Relaxed structures: Pm-3m LaPd3(110) on Fm-3m YSe(100)

2 cells of LaPd3(110) on 3 of YSe(100), with [001] along [011]; the film is strained by +2.9% and −3.0% in the plane and +0.3% along its normal. The learned potential PET-MAD placed the film on the substrate, for up to three pairs of terminations. DFT then relaxed up to 6 Å on each side of the interface, with the rest of the substrate held and the rest of the film rigid, and the same atoms of each slab alone.

The interface (8 La, 24 Pd, 15 Se and 15 Y atoms), relaxed in r2SCAN+rVV10:
62
Lattice="4.0599 0 0 0 12.1796 0 0 0 38.4" pbc="T T F"
Se 2.03 2.028 7.021
Se 2.03 6.088 7.021
Se 2.03 10.147 7.021
Y 0 4.057 7.418
Y 0 8.117 7.418
Y 0 12.177 7.418
Y 2.03 2.024 9.995
Y 2.03 6.083 9.995
Y 2.03 10.143 9.995
Se 4.059 4.055 10.141
Se 4.059 8.115 10.141
Se 4.059 12.175 10.141
Y 0 0 12.933
Se 2.03 2.03 12.933
Y 0 4.06 12.933
Se 2.03 6.09 12.933
Y 0 8.12 12.933
Se 2.03 10.15 12.933
Y 2.028 2.019 15.751
Se 4.058 4.058 15.845
Y 2.028 6.096 15.755
Se 4.058 8.12 15.918
Y 2.028 10.147 15.853
Se 4.058 12.174 15.916
Se 2.027 2.12 18.543
Se 2.027 5.985 18.549
Se 2.027 10.144 18.722
Y 4.057 0.035 18.937
Y 4.057 8.073 18.939
Y 4.056 4.048 19.531
Pd 2.026 2.554 21.057
Pd 2.026 5.521 21.06
Pd 2.026 8.747 21.06
Pd 2.026 11.517 21.057
Pd 4.055 4.038 22.377
Pd 4.056 10.129 22.45
La 4.055 0.947 22.535
La 4.055 7.132 22.534
Pd 2.025 2.536 23.911
Pd 2.025 5.541 23.91
Pd 2.025 8.611 23.948
Pd 2.025 11.644 23.947
Pd 4.055 1.006 25.418
La 4.055 4.038 25.427
Pd 4.055 7.069 25.417
La 4.055 10.127 25.422
Pd 2.024 2.522 26.895
Pd 2.026 5.552 26.892
Pd 2.024 8.612 26.895
Pd 2.026 11.642 26.892
La 4.053 0.994 28.337
La 4.053 7.084 28.337
Pd 4.059 4.04 28.431
Pd 4.059 10.13 28.431
Pd 2.028 2.594 29.914
Pd 2.028 5.488 29.915
Pd 2.028 8.684 29.914
Pd 2.028 11.578 29.915
Pd 4.056 0.994 31.122
Pd 4.056 7.084 31.122
La 4.059 4.049 31.349
La 4.059 10.139 31.349

The strained slab of Pm-3m LaPd3(110) alone (8 La and 24 Pd atoms), relaxed in r2SCAN+rVV10:
32
Lattice="4.0599 0 0 0 12.1796 0 0 0 24" pbc="T T F"
Pd 2.023 2.65 6.925
Pd 2.024 5.414 6.924
Pd 2.023 8.74 6.925
Pd 2.024 11.504 6.924
La 4.053 0.986 8.042
La 4.053 7.076 8.042
Pd 4.053 4.031 8.234
Pd 4.053 10.121 8.234
Pd 2.022 2.465 9.688
Pd 2.022 5.596 9.687
Pd 2.022 8.554 9.688
Pd 2.022 11.686 9.687
Pd 4.052 0.984 11.125
La 4.052 4.029 11.11
Pd 4.052 7.074 11.125
La 4.052 10.119 11.11
Pd 2.021 2.512 12.601
Pd 2.023 5.542 12.598
Pd 2.021 8.602 12.601
Pd 2.023 11.632 12.598
La 4.05 0.984 14.043
La 4.05 7.073 14.043
Pd 4.056 4.03 14.137
Pd 4.056 10.12 14.137
Pd 2.025 2.584 15.62
Pd 2.025 5.478 15.621
Pd 2.025 8.674 15.62
Pd 2.025 11.567 15.621
Pd 4.053 0.984 16.829
Pd 4.053 7.074 16.829
La 4.056 4.039 17.055
La 4.056 10.128 17.055

The interface (8 La, 24 Pd, 15 Se and 15 Y atoms), relaxed in r2SCAN+rVV10:
62
Lattice="4.0599 0 0 0 12.1796 0 0 0 38.4" pbc="T T F"
Se 2.03 2.028 6.733
Se 2.03 6.088 6.733
Se 2.03 10.147 6.733
Y 0 4.057 7.13
Y 0 8.117 7.13
Y 0 12.177 7.13
Y 2.03 2.024 9.707
Y 2.03 6.083 9.707
Y 2.03 10.143 9.707
Se 4.059 4.055 9.853
Se 4.059 8.115 9.853
Se 4.059 12.175 9.853
Y 0 0 12.644
Se 2.03 2.03 12.644
Y 0 4.06 12.644
Se 2.03 6.09 12.644
Y 0 8.12 12.644
Se 2.03 10.15 12.644
Y 2.034 2.038 15.509
Se 0.009 4.056 15.459
Y 2.033 6.07 15.503
Se 0.003 8.122 15.639
Y 2.033 10.15 15.572
Se 0.003 12.171 15.63
Y 0.066 4.054 18.245
Se 2.092 2.047 18.34
Se 2.091 6.066 18.335
Se 2.058 10.143 18.477
Y 0.037 0.066 18.65
Y 0.037 8.041 18.702
Pd 0.746 2.142 20.453
Pd 0.757 5.944 20.463
Pd 2.794 0.836 21.642
Pd 2.801 7.282 21.622
La 2.599 10.152 21.6
La 2.722 4.05 21.686
Pd 0.695 8.661 23.06
Pd 0.693 11.624 23.069
Pd 0.691 2.526 23.163
Pd 0.689 5.572 23.17
La 2.72 0.978 24.628
Pd 2.712 4.055 24.588
La 2.719 7.136 24.623
Pd 2.715 10.146 24.563
Pd 0.686 2.534 26.076
Pd 0.685 5.576 26.077
Pd 0.686 8.624 26.076
Pd 0.685 11.666 26.077
La 2.716 4.061 27.533
La 2.716 10.151 27.533
Pd 2.718 0.995 27.584
Pd 2.718 7.085 27.584
Pd 0.686 2.459 28.97
Pd 0.686 8.549 28.97
Pd 0.686 5.683 29.054
Pd 0.686 11.772 29.054
Pd 2.716 4.169 30.331
Pd 2.716 10.258 30.331
La 2.717 1.022 30.688
La 2.717 7.112 30.688
Pd 0.685 2.968 31.624
Pd 0.685 9.058 31.624

The strained slab of Pm-3m LaPd3(110) alone (8 La and 24 Pd atoms), relaxed in r2SCAN+rVV10:
32
Lattice="4.0599 0 0 0 12.1796 0 0 0 25.6" pbc="T T F"
Pd 0.674 5.926 7.257
Pd 0.675 12.016 7.257
La 2.706 4.025 8.212
La 2.702 10.114 8.213
Pd 2.705 1.085 8.521
Pd 2.704 7.175 8.522
Pd 0.674 2.609 9.804
Pd 0.674 8.699 9.805
Pd 0.674 5.51 9.89
Pd 0.673 11.6 9.89
Pd 2.704 4.039 11.283
Pd 2.703 10.13 11.283
La 2.704 1.007 11.35
La 2.704 7.096 11.35
Pd 0.674 2.525 12.798
Pd 0.673 5.567 12.799
Pd 0.674 8.615 12.798
Pd 0.673 11.657 12.799
Pd 2.706 0.986 14.307
La 2.704 4.052 14.255
Pd 2.706 7.076 14.307
La 2.704 10.142 14.255
Pd 0.674 2.45 15.693
Pd 0.674 8.54 15.693
Pd 0.674 5.674 15.776
Pd 0.674 11.763 15.776
Pd 2.704 4.16 17.053
Pd 2.704 10.249 17.053
La 2.705 1.013 17.41
La 2.705 7.103 17.41
Pd 0.673 2.959 18.346
Pd 0.673 9.049 18.346

The interface (8 La, 24 Pd, 15 Se and 15 Y atoms), relaxed in r2SCAN+rVV10:
62
Lattice="4.0599 0 0 0 12.1796 0 0 0 38.4" pbc="T T F"
Se 2.03 2.028 6.952
Se 2.03 6.088 6.952
Se 2.03 10.147 6.952
Y 0 4.057 7.35
Y 0 8.117 7.35
Y 0 12.177 7.35
Y 2.03 2.024 9.926
Y 2.03 6.083 9.926
Y 2.03 10.143 9.926
Se 4.059 4.055 10.072
Se 4.059 8.115 10.072
Se 4.059 12.175 10.072
Y 0 0 12.864
Se 2.03 2.03 12.864
Y 0 4.06 12.864
Se 2.03 6.09 12.864
Y 0 8.12 12.864
Se 2.03 10.15 12.864
Se 0.002 0.003 15.59
Y 2.031 6.091 15.748
Y 2.031 2.003 15.775
Y 2.031 10.183 15.761
Se 0.002 4.06 15.875
Se 0.002 8.123 15.854
Y 0.003 0.007 18.268
Se 2.033 6.107 18.591
Se 2.033 1.923 18.724
Se 2.033 10.251 18.687
Y 0.003 3.851 19.311
Y 0.003 8.352 19.41
Pd 2.033 3.083 21.331
Pd 2.033 9.03 21.39
La 2.034 12.136 21.366
La 2.033 6.049 21.579
Pd 0.003 1.466 22.756
Pd 0.003 4.47 22.776
Pd 0.003 7.614 22.797
Pd 0.003 10.637 22.766
Pd 2.033 12.139 24.275
La 2.033 2.982 24.375
Pd 2.033 6.045 24.371
La 2.033 9.114 24.39
Pd 0.003 1.451 25.779
Pd 0.003 4.526 25.782
Pd 0.003 7.566 25.788
Pd 0.003 10.65 25.782
Pd 2.034 3.004 27.278
La 2.032 6.048 27.331
Pd 2.034 9.094 27.278
La 2.032 12.137 27.331
Pd 0.004 1.552 28.7
Pd 0.003 4.457 28.7
Pd 0.004 7.641 28.7
Pd 0.003 10.547 28.7
Pd 2.035 6.054 30.179
Pd 2.035 12.144 30.179
La 2.033 3.009 30.412
La 2.033 9.098 30.412
Pd 0.005 1.349 31.471
Pd 0.004 4.669 31.469
Pd 0.005 7.438 31.471
Pd 0.004 10.758 31.469

The strained slab of Pm-3m LaPd3(110) alone (8 La and 24 Pd atoms), relaxed in r2SCAN+rVV10:
32
Lattice="4.0599 0 0 0 12.1796 0 0 0 24" pbc="T T F"
La 2.028 6.054 6.985
La 2.028 12.144 6.985
Pd 2.027 3.006 7.147
Pd 2.027 9.096 7.147
Pd 4.057 1.442 8.358
Pd 4.057 4.571 8.357
Pd 4.057 7.532 8.358
Pd 4.057 10.661 8.357
Pd 2.027 6.05 9.862
Pd 2.027 12.14 9.862
La 2.027 3.006 9.979
La 2.027 9.095 9.979
Pd 4.057 1.454 11.37
Pd 4.057 4.554 11.37
Pd 4.057 7.544 11.37
Pd 4.057 10.644 11.37
Pd 2.028 3.004 12.858
La 2.026 6.047 12.911
Pd 2.028 9.094 12.858
La 2.026 12.137 12.911
Pd 4.058 1.551 14.279
Pd 4.056 4.457 14.279
Pd 4.058 7.641 14.279
Pd 4.056 10.546 14.279
Pd 2.029 6.054 15.758
Pd 2.029 12.144 15.758
La 2.027 3.008 15.991
La 2.027 9.098 15.991
Pd 4.058 4.668 17.049
Pd 4.058 10.758 17.049
Pd 4.059 1.348 17.051
Pd 4.059 7.438 17.051
